Relaxed structures: Cmcm Y3Ge4(001) on P6/mmm NbAu2(11-20)

4 cells of Y3Ge4(001) on 4 of NbAu2(11-20), with [100] along [1-100]; the film is strained by +2.8% and −1.0% in the plane and −0.3% along its normal. The learned potential PET-MAD placed the film on the substrate, for up to three pairs of terminations. DFT then relaxed up to 6 Å on each side of the interface, with the rest of the substrate held and the rest of the film rigid, and the same atoms of each slab alone.

The interface (40 Au, 32 Ge, 20 Nb and 24 Y atoms), relaxed in r2SCAN+rVV10:
116
Lattice="0 8.0547 0 -10.934 0 0 0 0 38.4" pbc="T T F"
Au -9.563 2.588 6.979
Au -6.829 2.588 6.979
Au -4.096 2.588 6.979
Au -1.362 2.588 6.979
Au -9.568 5.468 6.983
Au -6.835 5.468 6.983
Au -4.101 5.468 6.983
Au -1.368 5.468 6.983
Nb -10.932 0.003 7.312
Nb -8.199 0.003 7.312
Nb -5.465 0.003 7.312
Nb -2.732 0.003 7.312
Nb -8.204 4.029 9.344
Nb -5.47 4.029 9.344
Nb -2.737 4.029 9.344
Nb -0.003 4.029 9.344
Au -9.567 1.359 9.451
Au -6.834 1.359 9.451
Au -4.1 1.359 9.451
Au -1.367 1.359 9.451
Au -9.569 6.697 9.453
Au -6.836 6.697 9.453
Au -4.102 6.697 9.453
Au -1.369 6.697 9.453
Nb -8.2 0 11.751
Nb -5.467 0 11.751
Nb -2.734 0 11.751
Nb 0 0 11.751
Au -9.567 2.685 11.751
Au -6.834 2.685 11.751
Au -4.1 2.685 11.751
Au -1.367 2.685 11.751
Au -9.567 5.37 11.751
Au -6.834 5.37 11.751
Au -4.1 5.37 11.751
Au -1.367 5.37 11.751
Au -9.601 1.259 13.949
Nb -8.2 4.048 13.987
Au -4.102 6.751 14.013
Au -1.406 1.343 14.09
Au -4.138 1.4 14.104
Nb -10.898 3.984 14.14
Nb -2.724 4.001 14.135
Nb -5.404 4.054 14.101
Au -9.575 6.631 14.081
Au -1.371 6.648 14.11
Au -6.842 6.731 14.079
Au -6.864 1.502 14.244
Nb -10.911 0.037 16.21
Au -9.209 2.587 16.203
Nb -8.261 8.02 16.249
Nb -5.538 8.019 16.235
Au -4.013 5.388 16.348
Nb -2.738 7.996 16.288
Au -1.309 2.69 16.496
Au -6.738 5.213 16.458
Au -9.454 5.3 16.472
Au -4.252 2.587 16.58
Au -1.254 5.429 16.614
Au -6.84 2.288 17.886
Ge -1.306 0.86 18.398
Ge -7.035 7.717 18.521
Ge -2.114 6.474 18.821
Y -9.82 2.323 18.899
Y -4.669 4.476 18.929
Ge -7.619 4.589 18.937
Y -4.328 0.637 19.04
Y -9.943 6.656 18.983
Ge -9.435 4.467 20.936
Y -6.93 2.428 21.03
Y -1.502 4.468 20.99
Ge -3.941 6.518 21.012
Ge -9.406 0.487 21.139
Ge -3.934 2.56 21.074
Y -6.909 6.502 21.146
Y -1.427 0.453 21.239
Ge -7.776 4.434 23.018
Ge -2.293 6.414 23.023
Ge -7.737 0.462 23.076
Ge -2.292 2.532 23.061
Y -4.58 0.479 23.201
Y -10.063 2.48 23.209
Y -4.609 4.489 23.206
Y -10.052 6.481 23.195
Ge -0.989 0.45 24.583
Ge -6.456 2.463 24.583
Ge -0.989 4.477 24.583
Ge -6.456 6.491 24.583
Y -8.281 0.469 25.964
Y -2.814 2.483 25.964
Y -8.281 4.497 25.964
Y -2.814 6.51 25.964
Ge -5.108 0.456 26.125
Ge -10.575 2.47 26.125
Ge -5.108 4.483 26.125
Ge -10.575 6.497 26.125
Y -0.463 0.46 28.065
Y -5.93 2.474 28.065
Y -0.463 4.488 28.065
Y -5.93 6.501 28.065
Ge -3.387 0.465 28.169
Ge -8.854 2.479 28.169
Ge -3.387 4.492 28.169
Ge -8.854 6.506 28.169
Ge -5.118 0.463 30.086
Ge -10.585 2.477 30.086
Ge -5.118 4.49 30.086
Ge -10.585 6.504 30.086
Y -8.221 0.46 30.306
Y -2.754 2.474 30.306
Y -8.221 4.488 30.306
Y -2.754 6.501 30.306
Ge -0.382 0.462 31.409
Ge -5.849 2.475 31.409
Ge -0.382 4.489 31.409
Ge -5.849 6.503 31.409

The strained slab of Cmcm Y3Ge4(001) alone (32 Ge and 24 Y atoms), relaxed in r2SCAN+rVV10:
56
Lattice="0 8.0547 0 -10.934 0 0 0 0 25.6" pbc="T T F"
Ge -7.8 0.404 6.58
Y -4.469 0.404 6.601
Y -9.934 2.418 6.6
Ge -2.333 2.418 6.58
Ge -7.799 4.432 6.58
Y -4.47 4.431 6.601
Y -9.936 6.445 6.601
Ge -2.333 6.445 6.58
Ge -9.391 0.404 8.617
Y -1.447 0.404 8.639
Y -6.914 2.417 8.64
Ge -3.924 2.418 8.617
Ge -9.39 4.431 8.617
Y -1.447 4.431 8.639
Y -6.914 6.445 8.64
Ge -3.924 6.445 8.617
Ge -7.676 0.403 10.664
Ge -2.209 2.416 10.663
Ge -7.676 4.43 10.664
Ge -2.209 6.444 10.663
Y -4.498 0.403 10.814
Y -9.965 2.417 10.813
Y -4.498 4.43 10.813
Y -9.965 6.444 10.813
Ge -0.907 0.397 12.182
Ge -6.374 2.411 12.182
Ge -0.907 4.425 12.182
Ge -6.374 6.438 12.182
Y -8.198 0.417 13.563
Y -2.731 2.431 13.563
Y -8.198 4.444 13.563
Y -2.731 6.458 13.563
Ge -5.025 0.404 13.724
Ge -10.492 2.417 13.724
Ge -5.025 4.431 13.724
Ge -10.492 6.445 13.724
Y -0.381 0.408 15.665
Y -5.848 2.421 15.665
Y -0.381 4.435 15.665
Y -5.848 6.449 15.665
Ge -3.304 0.413 15.769
Ge -8.771 2.426 15.769
Ge -3.304 4.44 15.769
Ge -8.771 6.454 15.769
Ge -5.035 0.411 17.685
Ge -10.502 2.424 17.685
Ge -5.035 4.438 17.685
Ge -10.502 6.452 17.685
Y -8.139 0.408 17.906
Y -2.672 2.422 17.906
Y -8.139 4.435 17.906
Y -2.672 6.449 17.906
Ge -0.3 0.409 19.009
Ge -5.767 2.423 19.009
Ge -0.3 4.436 19.009
Ge -5.767 6.45 19.009

The interface (40 Au, 32 Ge, 20 Nb and 24 Y atoms), relaxed in r2SCAN+rVV10:
116
Lattice="0 8.0547 0 -10.934 0 0 0 0 38.4" pbc="T T F"
Au -9.563 2.588 7.194
Au -6.829 2.588 7.194
Au -4.096 2.588 7.194
Au -1.362 2.588 7.194
Au -9.568 5.468 7.197
Au -6.835 5.468 7.197
Au -4.101 5.468 7.197
Au -1.368 5.468 7.197
Nb -10.932 0.003 7.527
Nb -8.199 0.003 7.527
Nb -5.465 0.003 7.527
Nb -2.732 0.003 7.527
Nb -8.204 4.029 9.559
Nb -5.47 4.029 9.559
Nb -2.737 4.029 9.559
Nb -0.003 4.029 9.559
Au -9.567 1.359 9.666
Au -6.834 1.359 9.666
Au -4.1 1.359 9.666
Au -1.367 1.359 9.666
Au -9.569 6.697 9.668
Au -6.836 6.697 9.668
Au -4.102 6.697 9.668
Au -1.369 6.697 9.668
Nb -8.2 0 11.966
Nb -5.467 0 11.966
Nb -2.734 0 11.966
Nb 0 0 11.966
Au -9.567 2.685 11.966
Au -6.834 2.685 11.966
Au -4.1 2.685 11.966
Au -1.367 2.685 11.966
Au -9.567 5.37 11.966
Au -6.834 5.37 11.966
Au -4.1 5.37 11.966
Au -1.367 5.37 11.966
Au -9.57 1.323 14.216
Au -9.569 6.723 14.222
Au -6.847 1.354 14.289
Au -4.104 1.357 14.27
Au -1.365 1.407 14.347
Nb -10.904 4.026 14.304
Nb -8.176 4.028 14.282
Nb -5.436 4.028 14.349
Au -6.848 6.701 14.29
Au -4.107 6.699 14.267
Au -1.365 6.654 14.336
Nb -2.767 4.027 14.355
Nb -2.753 8.047 16.44
Nb -5.539 0.002 16.45
Au -9.536 2.665 16.516
Au -9.532 5.388 16.531
Nb -10.89 8.051 16.454
Nb -8.248 0.002 16.625
Au -4.056 2.583 16.724
Au -6.799 2.68 16.661
Au -6.796 5.385 16.67
Au -4.051 5.476 16.721
Au -1.334 2.568 16.901
Au -1.331 5.47 16.869
Ge -1.411 0.086 18.706
Ge -6.952 1.321 18.796
Ge -6.957 6.77 18.797
Ge -1.524 4.055 19.002
Y -4.979 4.052 19.062
Y -10.062 1.997 19.191
Y -10.087 6.138 19.189
Y -4.308 0.028 19.253
Ge -3.072 2.174 20.716
Ge -3.097 5.96 20.75
Ge -8.619 4.067 20.825
Ge -8.668 0.035 20.852
Y -1.142 0.04 21.816
Y -6.604 2.008 21.842
Y -6.603 6.109 21.843
Y -1.103 4.063 21.91
Ge -4.273 0.04 22.142
Ge -9.753 2.064 22.143
Ge -4.322 4.059 22.077
Ge -9.758 6.068 22.142
Y -8.872 0.041 24.099
Ge -5.908 0.02 24.097
Ge -0.442 2.034 24.097
Y -3.405 2.055 24.099
Ge -5.908 4.048 24.097
Y -8.872 4.068 24.099
Y -3.405 6.082 24.099
Ge -0.442 6.061 24.097
Ge -4.224 0.048 26.102
Ge -9.691 2.062 26.102
Ge -4.224 4.075 26.102
Ge -9.691 6.089 26.102
Y -1.053 0.041 26.262
Y -6.52 2.054 26.262
Y -1.053 4.068 26.262
Y -6.52 6.082 26.262
Ge -8.344 0.044 27.645
Ge -2.877 2.058 27.645
Ge -8.344 4.072 27.645
Ge -2.877 6.085 27.645
Y -4.662 0.041 29.034
Y -10.129 2.054 29.034
Y -4.662 4.068 29.034
Y -10.129 6.082 29.034
Ge -1.5 0.042 29.166
Ge -6.967 2.056 29.166
Ge -1.5 4.07 29.166
Ge -6.967 6.083 29.166
Y -7.722 0.043 31.141
Y -2.255 2.057 31.141
Y -7.722 4.071 31.141
Y -2.255 6.084 31.141
Ge -10.922 0.036 31.232
Ge -5.455 2.05 31.232
Ge -10.922 4.064 31.232
Ge -5.455 6.077 31.232

The strained slab of Cmcm Y3Ge4(001) alone (32 Ge and 24 Y atoms), relaxed in r2SCAN+rVV10:
56
Lattice="0 8.0547 0 -10.934 0 0 0 0 25.6" pbc="T T F"
Ge -1.152 0.031 6.532
Ge -6.617 2.044 6.53
Ge -1.151 4.059 6.533
Ge -6.617 6.072 6.53
Y -4.474 0.031 7.123
Y -9.942 2.045 7.124
Y -4.474 4.058 7.123
Y -9.942 6.072 7.124
Ge -7.71 0.03 7.654
Ge -2.244 2.044 7.656
Ge -7.709 4.058 7.653
Ge -2.244 6.072 7.658
Y -1.069 0.031 9.71
Y -6.536 2.044 9.708
Y -1.069 4.058 9.71
Y -6.536 6.072 9.709
Ge -4.294 0.041 9.977
Ge -9.761 2.055 9.977
Ge -4.294 4.069 9.977
Ge -9.761 6.082 9.977
Y -8.905 0.042 11.886
Ge -5.942 0.021 11.884
Ge -0.475 2.034 11.884
Y -3.438 2.055 11.886
Ge -5.942 4.048 11.884
Y -8.905 4.069 11.886
Y -3.438 6.083 11.886
Ge -0.475 6.062 11.884
Ge -4.257 0.049 13.889
Ge -9.724 2.062 13.889
Ge -4.257 4.076 13.889
Ge -9.724 6.09 13.889
Y -1.086 0.041 14.049
Y -6.553 2.055 14.049
Y -1.086 4.068 14.049
Y -6.553 6.082 14.049
Ge -8.377 0.045 15.432
Ge -2.91 2.058 15.432
Ge -8.377 4.072 15.432
Ge -2.91 6.086 15.432
Y -4.695 0.041 16.821
Y -10.162 2.055 16.821
Y -4.695 4.069 16.821
Y -10.162 6.082 16.821
Ge -1.533 0.043 16.953
Ge -7 2.057 16.953
Ge -1.533 4.07 16.953
Ge -7 6.084 16.953
Y -7.755 0.044 18.928
Y -2.288 2.057 18.928
Y -7.755 4.071 18.928
Y -2.288 6.085 18.928
Ge -0.021 0.037 19.019
Ge -5.488 2.05 19.019
Ge -0.021 4.064 19.019
Ge -5.488 6.078 19.019

The interface (40 Au, 32 Ge, 20 Nb and 24 Y atoms), relaxed in r2SCAN+rVV10:
116
Lattice="0 8.0547 0 -10.934 0 0 0 0 38.4" pbc="T T F"
Au -9.563 2.588 7.349
Au -6.829 2.588 7.349
Au -4.096 2.588 7.349
Au -1.362 2.588 7.349
Au -9.568 5.468 7.352
Au -6.835 5.468 7.352
Au -4.101 5.468 7.352
Au -1.368 5.468 7.352
Nb -10.932 0.003 7.682
Nb -8.199 0.003 7.682
Nb -5.465 0.003 7.682
Nb -2.732 0.003 7.682
Nb -8.204 4.029 9.714
Nb -5.47 4.029 9.714
Nb -2.737 4.029 9.714
Nb -0.003 4.029 9.714
Au -9.567 1.359 9.821
Au -6.834 1.359 9.821
Au -4.1 1.359 9.821
Au -1.367 1.359 9.821
Au -9.569 6.697 9.823
Au -6.836 6.697 9.823
Au -4.102 6.697 9.823
Au -1.369 6.697 9.823
Nb -8.2 0 12.12
Nb -5.467 0 12.12
Nb -2.734 0 12.12
Nb 0 0 12.12
Au -9.567 2.685 12.12
Au -6.834 2.685 12.12
Au -4.1 2.685 12.12
Au -1.367 2.685 12.12
Au -9.567 5.37 12.12
Au -6.834 5.37 12.12
Au -4.1 5.37 12.12
Au -1.367 5.37 12.12
Au -6.83 1.34 14.421
Au -4.119 1.329 14.409
Au -9.573 1.368 14.443
Au -1.389 1.361 14.441
Nb -8.18 4.027 14.439
Nb -5.494 4.027 14.429
Au -9.573 6.684 14.445
Au -6.83 6.716 14.419
Au -4.119 6.726 14.408
Au -1.389 6.689 14.443
Nb -2.764 4.027 14.469
Nb -0.032 4.026 14.542
Nb -8.129 8.053 16.64
Nb -0.048 8.053 16.56
Au -4.159 2.686 16.698
Au -4.154 5.372 16.696
Nb -2.737 8.05 16.72
Au -6.862 2.627 16.795
Au -6.858 5.426 16.789
Nb -5.478 0.002 16.926
Au -9.587 2.595 16.861
Au -1.395 2.622 16.9
Au -1.392 5.433 16.908
Au -9.583 5.456 16.864
Ge -9.546 8.043 18.82
Ge -3.525 1.773 18.865
Ge -9.041 4.019 18.87
Ge -3.563 6.239 18.891
Y -1.625 4.017 19.593
Y -7.122 1.978 19.668
Y -7.115 6.054 19.665
Y -1.453 8.033 19.734
Ge -4.902 4.01 19.929
Ge -4.98 8.051 19.9
Ge -10.315 2.079 20.085
Ge -10.311 5.951 20.087
Y -3.97 2.017 21.945
Ge -0.987 2.01 22.012
Ge -6.427 4.016 21.987
Y -3.971 6.016 21.951
Ge -0.987 6.011 22.013
Y -9.42 8.043 22.025
Ge -6.502 8.039 21.954
Y -9.372 4.015 22.064
Ge -10.249 2.005 23.99
Ge -4.782 4.019 23.99
Ge -10.249 6.032 23.99
Ge -4.782 8.046 23.99
Y -7.078 1.998 24.151
Y -1.611 4.011 24.151
Y -7.078 6.025 24.151
Y -1.611 8.039 24.151
Ge -3.448 2.011 25.522
Ge -8.915 4.024 25.522
Ge -3.448 6.038 25.522
Ge -8.915 8.052 25.522
Y -10.728 2.007 26.91
Y -5.261 4.021 26.91
Y -10.728 6.035 26.91
Y -5.261 8.048 26.91
Ge -7.568 2.005 27.038
Ge -2.101 4.019 27.038
Ge -7.568 6.032 27.038
Ge -2.101 8.046 27.038
Ge -5.851 2.007 29.089
Y -2.854 2.005 29.073
Y -8.321 4.019 29.073
Ge -0.384 4.021 29.089
Ge -5.851 6.035 29.089
Y -2.854 6.032 29.073
Y -8.321 8.046 29.073
Ge -0.384 8.048 29.089
Y -10.772 2.004 31.115
Ge -7.463 2.003 31.115
Y -5.305 4.017 31.115
Ge -1.996 4.017 31.115
Y -10.772 6.031 31.115
Ge -7.463 6.031 31.115
Y -5.305 8.045 31.115
Ge -1.996 8.044 31.115

The strained slab of Cmcm Y3Ge4(001) alone (32 Ge and 24 Y atoms), relaxed in r2SCAN+rVV10:
56
Lattice="0 8.0547 0 -10.934 0 0 0 0 25.6" pbc="T T F"
Ge -3.912 1.972 6.789
Ge -9.363 3.985 6.802
Ge -3.912 5.999 6.789
Ge -9.363 8.012 6.802
Ge -10.621 1.972 7.634
Ge -10.621 5.999 7.634
Ge -5.146 3.985 7.658
Ge -5.146 8.013 7.658
Y -7.36 1.971 7.76
Y -1.9 3.985 7.765
Y -7.36 5.999 7.76
Y -1.9 8.012 7.765
Y -4.16 1.973 9.937
Ge -1.189 1.97 9.861
Y -9.63 3.986 9.935
Ge -6.661 3.983 9.864
Y -4.16 6 9.937
Ge -1.189 5.997 9.861
Y -9.63 8.014 9.935
Ge -6.661 8.011 9.864
Ge -10.474 1.976 11.877
Ge -5.007 3.989 11.877
Ge -10.474 6.003 11.877
Ge -5.007 8.017 11.877
Y -7.303 1.968 12.038
Y -1.836 3.982 12.038
Y -7.303 5.995 12.038
Y -1.836 8.009 12.038
Ge -3.673 1.981 13.409
Ge -9.14 3.995 13.409
Ge -3.673 6.009 13.409
Ge -9.14 8.022 13.409
Y -0.018 1.978 14.796
Y -5.485 3.991 14.796
Y -0.018 6.005 14.796
Y -5.485 8.019 14.796
Ge -7.793 1.976 14.924
Ge -2.326 3.989 14.924
Ge -7.793 6.003 14.924
Ge -2.326 8.017 14.924
Ge -6.076 1.978 16.975
Y -3.078 1.976 16.96
Y -8.545 3.989 16.96
Ge -0.609 3.992 16.975
Ge -6.076 6.005 16.975
Y -3.078 6.003 16.96
Y -8.545 8.017 16.96
Ge -0.609 8.019 16.975
Ge -7.688 1.974 19.002
Y -0.063 1.974 19.001
Y -5.53 3.988 19.001
Ge -2.221 3.988 19.002
Ge -7.688 6.001 19.002
Y -0.063 6.002 19.001
Y -5.53 8.015 19.001
Ge -2.221 8.015 19.002
